Relaxed structures from a DFT study of O2 adsorbed on hydroxylated hexagonal La2O3(0001), with 10.0 OH per nm²

They can include metastable forms and reference structures, such as a clean host or a free molecule. Learned potentials proposed many of the starting structures, and made any amorphous part.

A slab (H12La36O62, net moment 2 μB), relaxed in r2SCAN+rVV10 with the first 45 atoms held:
110
Lattice="11.7859 0 0 -5.893 10.2069 0 0 0 29" pbc="T T F"
O 1.963 1.134 5
O 5.891 1.134 5
O 9.82 1.134 5
O -0.001 4.536 5
O 3.927 4.536 5
O 7.856 4.536 5
O -1.966 7.938 5
O 1.963 7.938 5
O 5.891 7.938 5
La -0.001 2.267 5.603
La 3.928 2.267 5.603
La 7.856 2.267 5.603
La -1.965 5.67 5.603
La 1.963 5.67 5.603
La 5.892 5.67 5.603
La -3.93 9.072 5.603
La -0.001 9.072 5.603
La 3.928 9.072 5.603
O 3.926 0 7.106
O 7.855 0 7.106
O 11.784 0 7.106
O 1.962 3.402 7.106
O 5.891 3.402 7.106
O 9.82 3.402 7.106
O -0.002 6.805 7.106
O 3.926 6.805 7.106
O 7.855 6.805 7.106
La 1.96 1.131 8.585
La 5.888 1.131 8.585
La 9.817 1.131 8.585
La -0.005 4.533 8.585
La 3.924 4.533 8.585
La 7.853 4.533 8.585
La -1.969 7.936 8.585
La 1.96 7.936 8.585
La 5.888 7.936 8.585
O -0.004 2.265 9.241
O 3.924 2.265 9.241
O 7.853 2.265 9.241
O -1.968 5.668 9.241
O 1.96 5.668 9.241
O 5.889 5.668 9.241
O -3.933 9.07 9.241
O -0.004 9.07 9.241
O 3.924 9.07 9.241
O 5.88 1.048 11.011
O 1.891 1.159 11.04
O 9.89 1.183 11.046
O 5.885 7.934 10.963
O 3.973 4.57 11.107
O 7.779 4.574 11.079
O -1.915 7.876 11.122
O 1.943 7.903 11.131
O -0.002 4.562 11.257
La 3.907 2.213 11.677
La 7.849 2.223 11.684
La 5.887 5.783 11.739
La -3.96 9.072 11.744
La 0 9.071 11.657
La 3.986 9.114 11.744
La 0.001 2.251 11.794
La -2.068 5.63 11.756
La 2.043 5.642 11.754
O 5.845 2.779 13.209
O 6.036 9.87 13.248
O 2.49 3.176 13.331
O 9.163 3.268 13.347
O -4.045 7.136 13.304
O 4.049 7.294 13.319
O 3.634 0.127 13.403
O 8.144 0.244 13.39
H 5.877 3.649 13.682
O 0.046 8.659 13.987
O -1.669 5.847 14.133
O 1.743 5.792 14.146
O -0.104 2.368 14.329
O 5.843 5.188 14.254
La 1.918 1.277 14.689
La 5.897 7.833 14.744
La 5.895 0.767 14.753
La 9.627 1.421 14.85
La 8.059 4.724 14.833
La 3.684 4.563 14.877
La -1.996 8.012 14.914
La 2.109 7.992 14.888
La -0.001 4.63 15.177
O 4.144 2.219 15.702
O 7.403 2.485 15.719
O 4.347 9.456 15.791
O -4.082 9.402 15.895
O 3.893 6.622 16.224
O -3.849 6.686 16.322
O 0.073 6.882 16.281
O 1.845 3.539 16.406
O -1.914 3.624 16.395
O 1.677 9.907 16.393
H 7.515 2.204 16.633
H 3.835 9.394 16.607
O -1.121 9.649 16.557
H 4.021 2.214 16.655
H -4.075 8.888 16.708
H 0.942 9.756 17.004
H -1.877 10.071 16.976
H -0.036 7.371 17.102
H 3.879 6.723 17.179
H 9.633 3.591 17.324
H 7.978 6.556 17.273
H 1.935 3.469 17.359
O 5.146 4.318 17.696
O 6.348 4.451 17.734

A slab (H12La36O62), relaxed in r2SCAN+rVV10 with the first 45 atoms held:
110
Lattice="11.7859 0 0 -5.893 10.2069 0 0 0 29" pbc="T T F"
O 1.963 1.134 5
O 5.891 1.134 5
O 9.82 1.134 5
O -0.001 4.536 5
O 3.927 4.536 5
O 7.856 4.536 5
O -1.966 7.938 5
O 1.963 7.938 5
O 5.891 7.938 5
La -0.001 2.267 5.603
La 3.928 2.267 5.603
La 7.856 2.267 5.603
La -1.965 5.67 5.603
La 1.963 5.67 5.603
La 5.892 5.67 5.603
La -3.93 9.072 5.603
La -0.001 9.072 5.603
La 3.928 9.072 5.603
O 3.926 0 7.106
O 7.855 0 7.106
O 11.784 0 7.106
O 1.962 3.402 7.106
O 5.891 3.402 7.106
O 9.82 3.402 7.106
O -0.002 6.805 7.106
O 3.926 6.805 7.106
O 7.855 6.805 7.106
La 1.96 1.131 8.585
La 5.888 1.131 8.585
La 9.817 1.131 8.585
La -0.005 4.533 8.585
La 3.924 4.533 8.585
La 7.853 4.533 8.585
La -1.969 7.936 8.585
La 1.96 7.936 8.585
La 5.888 7.936 8.585
O -0.004 2.265 9.241
O 3.924 2.265 9.241
O 7.853 2.265 9.241
O -1.968 5.668 9.241
O 1.96 5.668 9.241
O 5.889 5.668 9.241
O -3.933 9.07 9.241
O -0.004 9.07 9.241
O 3.924 9.07 9.241
O 5.883 1.061 11.02
O 1.901 1.152 11.004
O 9.85 1.166 10.993
O 5.898 7.943 10.97
O 3.97 4.562 11.12
O -1.908 7.882 11.122
O 1.938 7.914 11.148
O 7.815 4.549 11.165
O -0.007 4.582 11.152
La 3.874 2.215 11.686
La 7.848 2.183 11.684
La -0.028 2.264 11.727
La 5.88 5.783 11.743
La -3.955 9.08 11.733
La 0.003 9.077 11.665
La -2.018 5.642 11.764
La 2.023 5.635 11.752
La 3.997 9.112 11.755
O 5.823 2.791 13.219
O 4.092 7.2 13.243
O -5.754 10.053 13.185
O 2.367 3.17 13.289
O 9.39 3.176 13.268
O -4.018 7.14 13.313
O 3.561 0.144 13.414
O 8.194 0.249 13.4
H 5.899 3.657 13.698
O 0.009 8.758 14
O -0.353 2.673 14.137
O 1.673 5.848 14.124
O -1.618 5.822 14.185
O 5.897 5.185 14.267
La 1.709 1.214 14.595
La 5.769 0.817 14.813
La 3.662 4.596 14.793
La 8.122 4.735 14.82
La 5.905 7.678 14.786
La -2.019 8.021 14.942
La 2.088 8.034 14.874
La 9.601 1.351 14.97
La 0.072 4.728 15.415
O 7.357 2.532 15.647
O 4.288 9.324 15.609
O 3.87 2.253 15.711
O -4.093 9.296 15.774
O 3.95 6.681 16.156
O 7.884 6.574 16.301
O 0.006 7.033 16.292
O 1.667 10.012 16.325
O -2.002 3.688 16.397
H 4.076 9.15 16.534
O -0.055 1.261 16.592
H 7.49 2.356 16.585
O -1.194 9.71 16.585
H 3.78 2.295 16.668
O 2.208 4.579 16.726
H -4.251 9.242 16.72
O 0.789 2.265 16.777
H 3.57 6.267 16.942
H -1.944 10.152 16.992
H -0.056 7.535 17.111
H 1.053 9.875 17.057
H -2.019 3.533 17.345
H 7.906 6.601 17.26
H 2.108 3.889 17.386

A slab (H12La36O62, net moment 2 μB), relaxed in r2SCAN+rVV10 with the first 45 atoms held:
110
Lattice="11.7859 0 0 -5.893 10.2069 0 0 0 29" pbc="T T F"
O 1.963 1.134 5
O 5.891 1.134 5
O 9.82 1.134 5
O -0.001 4.536 5
O 3.927 4.536 5
O 7.856 4.536 5
O -1.966 7.938 5
O 1.963 7.938 5
O 5.891 7.938 5
La -0.001 2.267 5.603
La 3.928 2.267 5.603
La 7.856 2.267 5.603
La -1.965 5.67 5.603
La 1.963 5.67 5.603
La 5.892 5.67 5.603
La -3.93 9.072 5.603
La -0.001 9.072 5.603
La 3.928 9.072 5.603
O 3.926 0 7.106
O 7.855 0 7.106
O 11.784 0 7.106
O 1.962 3.402 7.106
O 5.891 3.402 7.106
O 9.82 3.402 7.106
O -0.002 6.805 7.106
O 3.926 6.805 7.106
O 7.855 6.805 7.106
La 1.96 1.131 8.585
La 5.888 1.131 8.585
La 9.817 1.131 8.585
La -0.005 4.533 8.585
La 3.924 4.533 8.585
La 7.853 4.533 8.585
La -1.969 7.936 8.585
La 1.96 7.936 8.585
La 5.888 7.936 8.585
O -0.004 2.265 9.241
O 3.924 2.265 9.241
O 7.853 2.265 9.241
O -1.968 5.668 9.241
O 1.96 5.668 9.241
O 5.889 5.668 9.241
O -3.933 9.07 9.241
O -0.004 9.07 9.241
O 3.924 9.07 9.241
O 5.879 1.048 11.011
O 1.891 1.158 11.04
O 9.891 1.18 11.045
O 5.885 7.936 10.963
O 3.972 4.569 11.108
O 7.78 4.574 11.081
O -1.913 7.879 11.12
O 1.943 7.906 11.13
O -0.003 4.561 11.258
La 3.905 2.212 11.677
La 7.851 2.221 11.684
La 5.887 5.784 11.735
La -3.96 9.073 11.746
La 0 9.072 11.66
La 3.988 9.114 11.746
La 0 2.249 11.798
La -2.066 5.633 11.753
La 2.042 5.644 11.751
O 5.846 2.777 13.208
O 6.042 9.864 13.247
O 2.479 3.175 13.327
O 9.175 3.262 13.344
O -4.043 7.136 13.303
O 4.043 7.296 13.323
O 3.634 0.132 13.409
O 8.144 0.248 13.395
H 5.874 3.652 13.674
O 0.045 8.664 13.994
O 1.739 5.797 14.14
O -1.668 5.854 14.128
O 5.838 5.189 14.231
O -0.107 2.354 14.335
La 1.919 1.277 14.696
La 5.9 7.827 14.745
La 5.895 0.776 14.76
La 8.057 4.726 14.812
La 9.619 1.422 14.863
La 3.681 4.568 14.863
La -1.992 8.013 14.926
La 2.11 7.992 14.892
La -0.003 4.622 15.16
O 4.15 2.241 15.71
O 7.393 2.508 15.731
O 4.346 9.448 15.791
O -4.077 9.397 15.901
O 3.898 6.598 16.234
O 7.903 6.66 16.315
O 0.072 6.877 16.279
O 1.839 3.539 16.399
O -1.911 3.628 16.388
O 1.685 9.915 16.393
H 7.503 2.233 16.648
H 3.84 9.391 16.61
O -1.118 9.665 16.56
H 4.015 2.232 16.662
H -4.08 8.912 16.732
H 0.95 9.768 17.007
H -1.874 10.085 16.978
H -0.018 7.334 17.121
H 3.889 6.721 17.186
H 9.633 3.618 17.317
H 7.9 6.548 17.269
H 1.909 3.481 17.355
O -2.701 8.252 18.934
O -1.828 7.42 18.958
